Relaxed structures: WTlOBr4

One point defect at a time was put into WTlOBr4: O vacancy; Br vacancy (site 1 of 2); Br vacancy (site 2 of 2). The perfect cell has 28 atoms. Its lattice was held, and the atoms relaxed.

WTlOBr4 (C2/m), relaxed in rVV10:
{"group": "C2/m", "cell": {"a": 12.982, "b": 3.83, "c": 7.882, "beta": 108.55}, "sites": [["Br", "4i", 0.1428, 0.5, 0.3405], ["Br", "4i", 0.1497, 0.5, 0.8057], ["O", "2c", 0, 0, 0.5], ["Tl", "2a", 0, 0, 0], ["W", "2d", 0, 0.5, 0.5]]}

A neutral O vacancy in WTlOBr4 (C2/m), 28-atom cell, relaxed in r2SCAN+rVV10:
{"group": "P-1", "cell": {"a": 8.619, "b": 8.633, "c": 11.468, "alpha": 94.88, "beta": 96.7, "gamma": 119.85}, "sites": [["Br", "2i", 0.0599, 0.1793, 0.9049], ["Br", "2i", 0.0761, 0.339, 0.4754], ["Br", "2i", 0.134, 0.7736, 0.8553], ["Br", "2i", 0.1894, 0.675, 0.265], ["Br", "2i", 0.3271, 0.1968, 0.6629], ["Br", "2i", 0.3382, 0.3348, 0.2277], ["Br", "2i", 0.3827, 0.631, 0.0244], ["Br", "2i", 0.4095, 0.8039, 0.5918], ["O", "1h", 0.5, 0.5, 0.5], ["O", "2i", 0.2405, 0.4936, 0.7436], ["Tl", "2i", 0.1381, 0.0052, 0.3836], ["Tl", "2i", 0.3995, 0.0147, 0.1264], ["W", "2i", 0.1215, 0.4794, 0.8568], ["W", "2i", 0.3753, 0.4996, 0.6178]]}

A neutral O vacancy in WTlOBr4 (C2/m), 28-atom cell, relaxed in rVV10:
{"group": "P-1", "cell": {"a": 8.669, "b": 8.682, "c": 11.569, "alpha": 94.29, "beta": 97.38, "gamma": 119.33}, "sites": [["Br", "2i", 0.0693, 0.1924, 0.9131], ["Br", "2i", 0.072, 0.3365, 0.4741], ["Br", "2i", 0.1477, 0.7913, 0.8526], ["Br", "2i", 0.1831, 0.6596, 0.2599], ["Br", "2i", 0.3261, 0.193, 0.6647], ["Br", "2i", 0.3337, 0.3352, 0.2272], ["Br", "2i", 0.4003, 0.6441, 0.0256], ["Br", "2i", 0.4088, 0.8055, 0.5868], ["O", "1h", 0.5, 0.5, 0.5], ["O", "2i", 0.2448, 0.4991, 0.7439], ["Tl", "2i", 0.1376, 0.0012, 0.3817], ["Tl", "2i", 0.3944, 0.0109, 0.1293], ["W", "2i", 0.1312, 0.4927, 0.8602], ["W", "2i", 0.3747, 0.4993, 0.6179]]}

A neutral Br vacancy (site 1 of 2) in WTlOBr4 (C2/m), 28-atom cell, relaxed in r2SCAN+rVV10:
27
Lattice="6.4881 -5.6729 -0.1307 -4.2017 1.891 -7.3002 6.4881 9.4548 -0.1307" pbc="T T T"
Tl 2.258 -3.721 -7.371
Tl 2.1 7.515 -7.397
Br 6.372 3.909 -6.118
Br -0.048 1.78 -5.995
Br -0.109 5.636 -5.951
Br 3.339 1.87 -4.981
Br 3.3 9.479 -4.977
Br 3.377 -1.885 -4.872
Br 3.317 5.697 -4.946
O 7.593 1.923 -3.891
W 7.583 3.763 -3.897
O 7.598 5.771 -3.911
O 1.138 -0.096 -3.767
W 1.139 1.89 -3.768
O 1.141 3.743 -3.748
W 1.124 5.661 -3.745
W 1.345 -1.898 -3.404
Br 5.455 -3.826 -2.656
Br 5.402 3.818 -2.672
Br 5.452 -0.007 -2.62
Br 5.528 7.588 -2.509
Br 8.787 3.864 -1.668
Br 8.835 0.011 -1.64
Br 2.359 1.804 -1.541
Br 2.451 -1.909 -1.265
Tl 6.641 -1.887 -0.181
Tl 6.491 1.909 -0.167

A neutral Br vacancy (site 1 of 2) in WTlOBr4 (C2/m), 28-atom cell, relaxed in rVV10:
27
Lattice="6.4891 -5.7455 -0.1617 -4.169 1.9152 -7.3711 6.4891 9.5758 -0.1617" pbc="T T T"
Tl 2.258 -3.769 -7.496
Tl 2.122 7.616 -7.51
Br 6.369 3.986 -6.228
Br -0.047 1.777 -6.072
Br -0.115 5.697 -6.044
Br 3.355 9.595 -5.054
Br 3.389 -1.913 -4.982
Br 3.392 1.898 -5.049
Br 3.373 5.772 -5.036
O 7.616 1.942 -3.971
W 7.609 3.813 -3.976
O 7.638 5.83 -3.952
O 1.175 -0.086 -3.774
W 1.163 1.92 -3.809
O 1.163 3.797 -3.801
W 1.147 5.739 -3.8
W 1.354 -1.92 -3.457
Br 5.435 -3.863 -2.714
Br 5.433 -0.01 -2.685
Br 5.39 3.856 -2.729
Br 5.494 7.683 -2.613
Br 8.881 0.017 -1.689
Br 8.835 3.899 -1.704
Br 2.398 1.84 -1.537
Br 2.473 -1.936 -1.282
Tl 6.634 -1.904 -0.217
Tl 6.49 1.926 -0.199

A neutral Br vacancy (site 2 of 2) in WTlOBr4 (C2/m), 28-atom cell, relaxed in r2SCAN+rVV10:
27
Lattice="6.4881 -5.6729 -0.1307 -4.2017 1.891 -7.3002 6.4881 9.4548 -0.1307" pbc="T T T"
Tl 2.317 3.774 -7.384
Tl 2.278 7.587 -7.374
Br 6.588 7.562 -6.149
Br 6.346 3.818 -6.013
Br -0.067 1.841 -5.922
Br -0.046 5.675 -5.935
Br 3.509 -1.927 -5.088
Br 3.303 1.804 -4.905
Br 3.34 5.739 -4.934
Br 3.274 9.527 -4.902
W 1.447 -1.892 -3.873
W 7.624 0.011 -3.833
O 7.591 1.935 -3.819
W 7.556 3.785 -3.803
O 7.529 5.773 -3.786
O 1.06 -0.097 -3.665
W 1.108 1.904 -3.691
O 1.132 3.756 -3.708
Br 5.399 -3.835 -2.601
Br 5.441 0.016 -2.61
Br 5.386 3.823 -2.541
Br 8.851 0.02 -1.633
Br 8.801 3.836 -1.595
Br 2.432 -1.907 -1.547
Br 2.314 1.82 -1.472
Tl 6.484 -1.848 -0.213
Tl 6.43 9.355 -0.247
